Relaxed structures from a DFT study of the coincidence interface of RuAl(110) with Si-terminated 3C-SiC(111)

They can include metastable forms and reference structures, such as a clean host or a free molecule. Learned potentials proposed many of the starting structures, and made any amorphous part.

A slab (Al78C80Ru78Si80), relaxed in r2SCAN with the first 66 atoms held:
316
Lattice="-8.9482 8.4365 0 -5.9655 -12.6547 0 0 0 34.2119" pbc="T T F"
Si -5.265 -9.761 16.634
Si -4.511 -6.818 16.6
Si -9.771 -5.572 16.63
Si -6.78 -4.674 16.586
Si -3.815 -3.89 16.576
Si -11.979 -3.455 16.624
Si -9.026 -2.583 16.607
Si -6.049 -1.751 16.606
Si -3.044 -0.958 16.649
Si -11.249 -0.466 16.598
Si -0.074 -0.059 16.576
Si -8.294 0.38 16.613
Si -5.274 1.254 16.611
Si -2.323 2.077 16.604
Si -10.503 2.496 16.554
Si -7.533 3.327 16.63
Si -4.565 4.195 16.598
Si -9.776 5.385 16.602
Si -6.815 6.277 16.585
Si -7.514 -7.659 16.653
C -7.003 -9.369 17.207
C -4.013 -8.504 17.176
C -9.242 -7.257 17.241
C -3.277 -5.556 17.193
C -11.515 -5.171 17.234
C -8.513 -4.281 17.168
C -5.529 -3.414 17.229
C -2.553 -2.676 17.218
C -10.741 -2.169 17.154
C -10.011 0.809 17.204
C -7.01 1.588 17.238
C -9.258 3.713 17.19
C -6.298 4.601 17.174
C -8.579 6.692 17.228
C -6.235 -6.357 17.335
C -13.73 -3.068 17.283
C -7.768 -1.312 17.281
C -4.812 -0.457 17.258
C -1.851 0.371 17.294
C -4.039 2.533 17.258
Ru -6.372 -0.106 18.898
Ru -6.387 -4.475 19.036
Ru -3.487 -0.151 19.019
Ru -0.463 -0.214 19.007
Ru -9.481 -8.559 19.099
Ru -6.478 -8.619 19.143
Ru -3.326 -4.41 19.095
Ru -9.369 -4.341 19.078
Ru -9.439 -0.077 19.14
Al -11.008 1.851 19.134
Al -10.937 -6.439 19.2
Ru -12.351 -4.353 19.16
Al -4.968 -2.362 19.195
Al -2.023 -2.256 19.217
Al -10.909 -2.214 19.208
Al -7.884 -2.237 19.232
Al -7.847 1.945 19.186
Ru -6.439 4.141 19.217
Al -7.944 6.161 19.19
Al -7.885 -10.7 19.29
Al -7.975 -6.51 19.257
Al -4.991 -6.472 19.294
Al -13.923 -2.304 19.274
Ru -12.575 -0.149 19.272
Al -4.851 2.019 19.253
Ru -9.381 3.953 19.286
Al -7.475 -8.297 6.439
Al -10.433 -8.245 6.372
Al -10.377 -3.762 6.423
Al -7.645 -3.966 6.548
Al -4.787 -4.049 6.544
Al -13.336 -3.915 6.494
Al -7.226 0.286 6.469
Al -7.309 4.381 6.516
Al -4.521 -8.054 6.621
Ru -11.941 -6.116 6.648
Ru -6.027 -1.879 6.596
Al -10.121 4.393 6.615
Ru -5.825 -10.25 6.665
Ru -9.272 -6.002 6.699
Al -4.294 -0.024 6.659
Al -1.423 0.14 6.678
Al -10.641 0.418 6.672
Ru -2.867 2.222 6.692
Ru -8.927 -1.747 6.785
Ru -11.934 -1.818 6.944
Ru -5.659 2.28 6.923
Ru -8.731 2.215 6.965
Ru -3.081 -5.794 7.272
Ru -6.315 -6.231 7.395
Ru -2.967 -2.387 7.365
Ru -8.696 6.692 7.363
Si -5.355 -9.79 8.929
Si -9.783 -5.533 8.941
Si -6.061 -1.699 8.93
Si -6.7 6.296 8.928
Si -11.987 -3.275 9.028
Si -9.041 -2.474 9.028
Si -11.324 -0.59 9.045
Si -8.323 0.444 9.034
Si -2.365 2.121 8.968
Si -10.426 2.436 8.992
Si -7.6 3.221 8.982
Si -4.615 4.06 9.032
Si -7.584 -7.598 9.074
Si -4.547 -6.813 9.055
Si -6.824 -4.631 9.12
Si -3.854 -3.82 9.07
Si -3.105 -0.812 9.118
Si -0.082 -0.012 9.087
Si -5.329 1.336 9.081
Si -9.807 5.444 9.111
C -9.336 -7.245 9.636
C -3.3 -5.523 9.607
C -11.496 -5.039 9.613
C -8.562 -4.222 9.647
C -6.339 4.57 9.611
C -8.496 6.701 9.618
C -7.067 -9.3 9.657
C -4.108 -8.517 9.655
C -6.307 -6.352 9.665
C -5.565 -3.386 9.687
C -13.752 -2.992 9.691
C -2.582 -2.543 9.665
C -7.761 -1.257 9.683
C -4.839 -0.409 9.665
C -1.823 0.423 9.667
C -10.072 0.745 9.68
C -9.301 3.758 9.693
C -10.727 -2.156 9.821
C -7.063 1.63 9.776
C -4.045 2.481 9.798
Si -9.306 -7.223 11.548
Si -3.308 -5.54 11.528
Si -11.516 -5.081 11.526
Si -6.317 4.592 11.526
Si -8.532 6.703 11.541
Si -7.058 -9.307 11.552
Si -4.083 -8.494 11.553
Si -6.301 -6.369 11.568
Si -8.553 -4.241 11.555
Si -5.563 -3.401 11.568
Si -13.759 -2.988 11.57
Si -2.595 -2.559 11.574
Si -10.76 -2.152 11.645
Si -7.781 -1.281 11.571
Si -4.826 -0.43 11.571
Si -1.83 0.406 11.57
Si -10.042 0.776 11.568
Si -7.051 1.647 11.621
Si -4.056 2.501 11.634
Si -9.293 3.751 11.571
C -6.547 -10.999 12.191
C -8.773 -8.887 12.228
C -5.805 -8.058 12.192
C -11.038 -6.787 12.156
C -8.043 -5.95 12.163
C -5.044 -5.109 12.155
C -13.262 -4.691 12.167
C -2.088 -4.261 12.161
C -10.271 -3.854 12.23
C -7.29 -2.99 12.19
C -4.316 -2.135 12.188
C -12.515 -1.736 12.212
C -1.327 -1.308 12.166
C -9.509 -0.886 12.227
C -6.538 -0.037 12.238
C -3.556 0.795 12.226
C -11.779 1.212 12.165
C -8.801 2.058 12.197
C -5.805 2.921 12.216
C -8.045 5.013 12.172
Si -6.545 -11 14.082
Si -8.774 -8.884 14.108
Si -5.793 -8.067 14.095
Si -11.03 -6.794 14.064
Si -8.035 -5.958 14.078
Si -5.045 -5.117 14.057
Si -13.259 -4.689 14.066
Si -2.081 -4.27 14.063
Si -10.269 -3.853 14.11
Si -7.288 -2.995 14.081
Si -4.311 -2.151 14.086
Si -12.506 -1.737 14.096
Si -1.328 -1.32 14.079
Si -9.516 -0.885 14.096
Si -6.539 -0.035 14.112
Si -3.557 0.798 14.108
Si -11.768 1.206 14.064
Si -8.783 2.055 14.083
Si -5.798 2.924 14.092
Si -8.04 5.004 14.075
C -5.287 -9.768 14.722
C -7.511 -7.63 14.739
C -4.549 -6.799 14.701
C -9.771 -5.552 14.72
C -6.775 -4.698 14.687
C -3.813 -3.849 14.68
C -12.016 -3.441 14.715
C -9.007 -2.58 14.716
C -6.038 -1.734 14.722
C -3.062 -0.902 14.74
C -11.252 -0.473 14.691
C -0.09 -0.046 14.693
C -8.273 0.37 14.724
C -5.283 1.233 14.727
C -2.31 2.061 14.722
C -10.523 2.472 14.673
C -7.533 3.309 14.713
C -4.549 4.183 14.699
C -9.776 5.422 14.69
C -6.807 6.276 14.691
Al -7.958 -8.586 21.24
Al -7.915 -4.36 21.207
Al -4.935 -4.379 21.212
Ru -9.409 -2.263 21.23
Ru -6.423 -2.259 21.208
Ru -3.475 -2.237 21.233
Al -4.965 -0.156 21.222
Al -7.914 -0.148 21.236
Ru -9.436 2 21.189
Ru -6.417 1.952 21.224
Ru -9.425 6.148 21.206
Ru -6.445 -10.723 21.279
Ru -12.4 -6.481 21.268
Ru -6.463 -6.479 21.301
Ru -3.462 -6.508 21.268
Ru -9.439 -6.446 21.262
Al -13.895 -4.379 21.275
Al -10.941 -4.35 21.289
Ru -12.407 -2.238 21.257
Al -10.867 -0.155 21.278
Al -1.94 -0.173 21.26
Ru -3.438 1.925 21.279
Al -10.99 4.076 21.326
Al -4.899 4.069 21.287
Al -5.019 -8.598 21.359
Al -7.887 4.071 21.367
Ru -6.443 -4.366 23.345
Al -7.925 -2.253 23.348
Ru -6.435 -0.148 23.346
Al -7.937 1.964 23.345
Al -7.926 -10.716 23.394
Ru -9.408 -8.592 23.378
Ru -6.472 -8.596 23.403
Al -10.915 -6.477 23.38
Al -7.95 -6.474 23.387
Al -4.951 -6.488 23.388
Ru -12.411 -4.373 23.384
Ru -9.416 -4.359 23.366
Ru -3.487 -4.374 23.373
Al -13.898 -2.262 23.383
Al -10.908 -2.254 23.361
Al -4.956 -2.26 23.358
Al -1.967 -2.271 23.354
Ru -3.46 -0.162 23.366
Ru -0.473 -0.169 23.368
Ru -12.4 -0.149 23.386
Ru -9.41 -0.14 23.355
Al -10.906 1.96 23.363
Al -4.947 1.956 23.375
Ru -9.433 4.064 23.378
Ru -6.418 4.062 23.389
Al -7.933 6.164 23.365
Ru -6.437 -10.706 25.482
Al -7.941 -8.593 25.505
Al -4.949 -8.59 25.481
Ru -12.408 -6.48 25.472
Ru -9.426 -6.475 25.476
Ru -6.446 -6.48 25.475
Ru -3.456 -6.479 25.471
Al -13.901 -4.376 25.48
Al -10.91 -4.369 25.472
Al -7.927 -4.368 25.465
Al -4.962 -4.373 25.472
Ru -12.401 -2.265 25.469
Ru -9.42 -2.257 25.458
Ru -6.443 -2.258 25.457
Ru -3.461 -2.268 25.461
Al -10.907 -0.151 25.468
Al -4.951 -0.155 25.466
Al -1.966 -0.159 25.472
Al -7.93 -0.149 25.458
Ru -9.421 1.956 25.462
Ru -6.441 1.953 25.462
Ru -3.459 1.95 25.475
Al -10.917 4.063 25.469
Al -7.933 4.064 25.47
Al -4.942 4.065 25.485
Ru -9.427 6.171 25.464
Al -7.932 -2.269 27.544
Al -4.953 -2.263 27.544
Al -1.966 -2.26 27.549
Al -7.934 1.958 27.547
Al -7.934 -10.694 27.564
Ru -9.433 -8.592 27.585
Ru -6.433 -8.589 27.582
Al -10.92 -6.482 27.559
Al -7.934 -6.487 27.562
Al -4.944 -6.482 27.555
Ru -12.406 -4.368 27.571
Ru -9.422 -4.376 27.565
Ru -6.441 -4.372 27.566
Ru -3.458 -4.367 27.563
Al -13.89 -2.257 27.561
Al -10.907 -2.264 27.552
Ru -12.396 -0.151 27.571
Ru -9.416 -0.158 27.564
Ru -6.447 -0.158 27.56
Ru -3.462 -0.153 27.564
Ru -0.475 -0.15 27.574
Al -10.908 1.956 27.551
Al -4.958 1.954 27.554
Ru -9.426 4.066 27.573
Ru -6.448 4.065 27.572
Al -7.937 6.174 27.553

A slab (Al78C80Ru78Si80, net moment 7.5 μB), relaxed in r2SCAN with the first 66 atoms held:
316
Lattice="-8.9482 8.4365 0 -5.9655 -12.6547 0 0 0 34.2119" pbc="T T F"
Si -5.265 -9.761 16.634
Si -4.511 -6.818 16.6
Si -9.771 -5.572 16.63
Si -6.78 -4.674 16.586
Si -3.815 -3.89 16.576
Si -11.979 -3.455 16.624
Si -9.026 -2.583 16.607
Si -6.049 -1.751 16.606
Si -3.044 -0.958 16.649
Si -11.249 -0.466 16.598
Si -0.074 -0.059 16.576
Si -8.294 0.38 16.613
Si -5.274 1.254 16.611
Si -2.323 2.077 16.604
Si -10.503 2.496 16.554
Si -7.533 3.327 16.63
Si -4.565 4.195 16.598
Si -9.776 5.385 16.602
Si -6.815 6.277 16.585
Si -7.514 -7.659 16.653
C -7.003 -9.369 17.207
C -4.013 -8.504 17.176
C -9.242 -7.257 17.241
C -3.277 -5.556 17.193
C -11.515 -5.171 17.234
C -8.513 -4.281 17.168
C -5.529 -3.414 17.229
C -2.553 -2.676 17.218
C -10.741 -2.169 17.154
C -10.011 0.809 17.204
C -7.01 1.588 17.238
C -9.258 3.713 17.19
C -6.298 4.601 17.174
C -8.579 6.692 17.228
C -6.235 -6.357 17.335
C -13.73 -3.068 17.283
C -7.768 -1.312 17.281
C -4.812 -0.457 17.258
C -1.851 0.371 17.294
C -4.039 2.533 17.258
Ru -6.372 -0.106 18.898
Ru -6.387 -4.475 19.036
Ru -3.487 -0.151 19.019
Ru -0.463 -0.214 19.007
Ru -9.481 -8.559 19.099
Ru -6.478 -8.619 19.143
Ru -3.326 -4.41 19.095
Ru -9.369 -4.341 19.078
Ru -9.439 -0.077 19.14
Al -11.008 1.851 19.134
Al -10.937 -6.439 19.2
Ru -12.351 -4.353 19.16
Al -4.968 -2.362 19.195
Al -2.023 -2.256 19.217
Al -10.909 -2.214 19.208
Al -7.884 -2.237 19.232
Al -7.847 1.945 19.186
Ru -6.439 4.141 19.217
Al -7.944 6.161 19.19
Al -7.885 -10.7 19.29
Al -7.975 -6.51 19.257
Al -4.991 -6.472 19.294
Al -13.923 -2.304 19.274
Ru -12.575 -0.149 19.272
Al -4.851 2.019 19.253
Ru -9.381 3.953 19.286
Al -7.456 -8.309 6.446
Al -10.429 -8.217 6.37
Al -10.365 -3.796 6.429
Al -7.641 -3.969 6.53
Al -13.338 -3.93 6.491
Al -7.233 0.298 6.459
Al -7.312 4.389 6.517
Al -4.522 -8.091 6.637
Al -4.827 -4.041 6.578
Ru -6.047 -1.871 6.589
Al -10.083 4.42 6.617
Ru -5.833 -10.27 6.671
Ru -11.939 -6.114 6.655
Ru -9.204 -6.017 6.725
Al -4.316 -0.024 6.658
Al -1.453 0.123 6.677
Al -10.616 0.396 6.67
Ru -2.884 2.223 6.691
Ru -8.926 -1.753 6.786
Ru -11.921 -1.835 6.94
Ru -5.654 2.289 6.92
Ru -8.731 2.219 6.966
Ru -3.061 -5.793 7.21
Ru -2.97 -2.393 7.337
Ru -6.281 -6.227 7.392
Ru -8.73 6.688 7.352
Si -5.36 -9.79 8.93
Si -9.784 -5.534 8.941
Si -6.065 -1.697 8.923
Si -6.71 6.3 8.925
Si -11.99 -3.278 9.025
Si -9.047 -2.478 9.033
Si -11.327 -0.595 9.043
Si -8.327 0.45 9.031
Si -2.369 2.121 8.966
Si -10.431 2.441 8.98
Si -7.603 3.227 8.984
Si -4.618 4.065 9.032
Si -7.586 -7.594 9.073
Si -4.542 -6.801 9.053
Si -6.822 -4.628 9.116
Si -3.846 -3.811 9.079
Si -3.106 -0.821 9.114
Si -0.088 -0.013 9.083
Si -5.331 1.338 9.079
Si -9.809 5.452 9.116
C -4.108 -8.512 9.648
C -9.338 -7.243 9.64
C -3.299 -5.516 9.613
C -11.499 -5.039 9.614
C -8.562 -4.222 9.647
C -6.343 4.573 9.611
C -8.497 6.704 9.625
C -7.07 -9.297 9.655
C -6.307 -6.349 9.662
C -5.565 -3.382 9.687
C -13.755 -2.992 9.69
C -2.583 -2.541 9.684
C -7.766 -1.255 9.676
C -4.84 -0.409 9.658
C -1.829 0.422 9.665
C -10.078 0.748 9.673
C -9.305 3.761 9.693
C -10.732 -2.157 9.822
C -7.064 1.633 9.774
C -4.048 2.485 9.796
Si -9.307 -7.222 11.55
Si -3.308 -5.537 11.533
Si -11.518 -5.081 11.525
Si -6.319 4.593 11.526
Si -8.531 6.705 11.543
Si -7.06 -9.306 11.551
Si -4.084 -8.492 11.55
Si -6.301 -6.366 11.568
Si -8.553 -4.241 11.555
Si -5.563 -3.398 11.568
Si -13.76 -2.988 11.569
Si -2.595 -2.558 11.585
Si -10.762 -2.152 11.645
Si -7.783 -1.279 11.568
Si -4.826 -0.43 11.568
Si -1.832 0.405 11.569
Si -10.046 0.779 11.564
Si -7.052 1.649 11.619
Si -4.058 2.502 11.633
Si -9.296 3.752 11.571
C -6.548 -10.998 12.189
C -8.774 -8.887 12.228
C -5.806 -8.057 12.19
C -11.039 -6.786 12.157
C -8.043 -5.949 12.163
C -5.045 -5.107 12.156
C -13.262 -4.688 12.17
C -2.088 -4.26 12.169
C -10.271 -3.854 12.23
C -7.291 -2.988 12.189
C -4.318 -2.133 12.192
C -12.517 -1.734 12.21
C -1.326 -1.306 12.17
C -9.511 -0.884 12.224
C -6.54 -0.037 12.235
C -3.558 0.796 12.225
C -11.781 1.213 12.166
C -8.803 2.059 12.196
C -5.806 2.922 12.215
C -8.046 5.014 12.174
Si -6.546 -10.999 14.08
Si -8.775 -8.884 14.108
Si -5.793 -8.066 14.094
Si -11.031 -6.794 14.064
Si -8.035 -5.957 14.078
Si -5.046 -5.116 14.058
Si -13.259 -4.688 14.067
Si -2.081 -4.269 14.066
Si -10.27 -3.853 14.109
Si -7.289 -2.994 14.08
Si -4.313 -2.15 14.087
Si -12.507 -1.736 14.095
Si -1.327 -1.318 14.081
Si -9.517 -0.884 14.094
Si -6.54 -0.034 14.111
Si -3.558 0.799 14.107
Si -11.768 1.207 14.064
Si -8.784 2.055 14.082
Si -5.799 2.925 14.092
Si -8.041 5.004 14.075
C -5.287 -9.767 14.721
C -7.511 -7.629 14.739
C -4.549 -6.799 14.701
C -9.772 -5.551 14.72
C -6.776 -4.697 14.688
C -3.814 -3.848 14.681
C -12.016 -3.439 14.715
C -9.007 -2.579 14.715
C -6.039 -1.733 14.723
C -3.063 -0.901 14.741
C -11.252 -0.473 14.691
C -0.09 -0.045 14.694
C -8.274 0.371 14.723
C -5.284 1.233 14.727
C -2.31 2.061 14.721
C -10.523 2.472 14.674
C -7.533 3.309 14.713
C -4.55 4.184 14.699
C -9.776 5.423 14.692
C -6.808 6.277 14.691
Al -7.958 -8.586 21.239
Al -7.915 -4.36 21.206
Al -4.935 -4.379 21.211
Ru -9.409 -2.264 21.23
Ru -6.424 -2.259 21.208
Ru -3.475 -2.237 21.233
Al -4.965 -0.155 21.222
Al -7.914 -0.148 21.236
Ru -9.436 2.001 21.189
Ru -6.417 1.952 21.224
Ru -9.425 6.148 21.206
Ru -6.445 -10.723 21.279
Ru -12.4 -6.481 21.268
Ru -6.463 -6.479 21.302
Ru -3.462 -6.508 21.268
Ru -9.439 -6.446 21.263
Al -13.895 -4.379 21.275
Al -10.941 -4.351 21.288
Ru -12.407 -2.238 21.257
Al -10.867 -0.155 21.278
Al -1.94 -0.173 21.26
Ru -3.438 1.925 21.279
Al -10.991 4.077 21.327
Al -4.899 4.069 21.288
Al -5.02 -8.598 21.358
Al -7.887 4.072 21.368
Ru -6.443 -4.367 23.344
Al -7.925 -2.253 23.349
Ru -6.435 -0.148 23.344
Al -7.936 1.964 23.347
Al -7.926 -10.717 23.395
Ru -9.407 -8.592 23.378
Ru -6.472 -8.597 23.402
Al -10.915 -6.478 23.381
Al -7.95 -6.474 23.388
Al -4.951 -6.489 23.389
Ru -12.411 -4.374 23.383
Ru -9.416 -4.359 23.365
Ru -3.488 -4.374 23.373
Al -13.898 -2.262 23.384
Al -10.908 -2.254 23.363
Al -4.956 -2.26 23.359
Al -1.967 -2.272 23.356
Ru -3.46 -0.162 23.365
Ru -0.472 -0.169 23.367
Ru -12.4 -0.15 23.384
Ru -9.409 -0.14 23.354
Al -10.906 1.96 23.364
Al -4.947 1.955 23.376
Ru -9.433 4.064 23.377
Ru -6.417 4.062 23.389
Al -7.933 6.163 23.367
Ru -6.436 -10.707 25.486
Al -7.941 -8.593 25.503
Al -4.95 -8.591 25.478
Ru -12.408 -6.481 25.475
Ru -9.426 -6.475 25.479
Ru -6.446 -6.48 25.478
Ru -3.456 -6.48 25.475
Al -13.901 -4.377 25.476
Al -10.909 -4.37 25.469
Al -7.927 -4.369 25.462
Al -4.962 -4.374 25.469
Ru -12.401 -2.266 25.473
Ru -9.42 -2.258 25.461
Ru -6.444 -2.258 25.46
Ru -3.461 -2.268 25.464
Al -10.907 -0.151 25.463
Al -4.952 -0.156 25.462
Al -1.967 -0.159 25.468
Al -7.93 -0.15 25.453
Ru -3.459 1.949 25.478
Ru -9.421 1.955 25.466
Ru -6.441 1.953 25.466
Al -10.918 4.062 25.466
Al -7.933 4.063 25.466
Al -4.941 4.065 25.482
Ru -9.428 6.171 25.468
Al -7.932 -2.27 27.546
Al -4.953 -2.264 27.547
Al -7.934 -10.693 27.566
Ru -9.433 -8.592 27.587
Ru -6.432 -8.59 27.583
Al -10.92 -6.483 27.561
Al -7.934 -6.489 27.564
Al -4.945 -6.484 27.558
Ru -12.406 -4.369 27.572
Ru -9.422 -4.377 27.566
Ru -6.441 -4.374 27.567
Ru -3.458 -4.368 27.565
Al -13.89 -2.258 27.564
Al -10.907 -2.265 27.555
Al -1.967 -2.261 27.552
Ru -12.394 -0.152 27.572
Ru -9.416 -0.159 27.564
Ru -6.447 -0.159 27.561
Ru -3.462 -0.154 27.565
Ru -0.476 -0.151 27.575
Al -10.908 1.956 27.554
Al -7.934 1.958 27.551
Al -4.958 1.954 27.557
Ru -9.426 4.065 27.574
Ru -6.449 4.065 27.573
Al -7.937 6.174 27.556
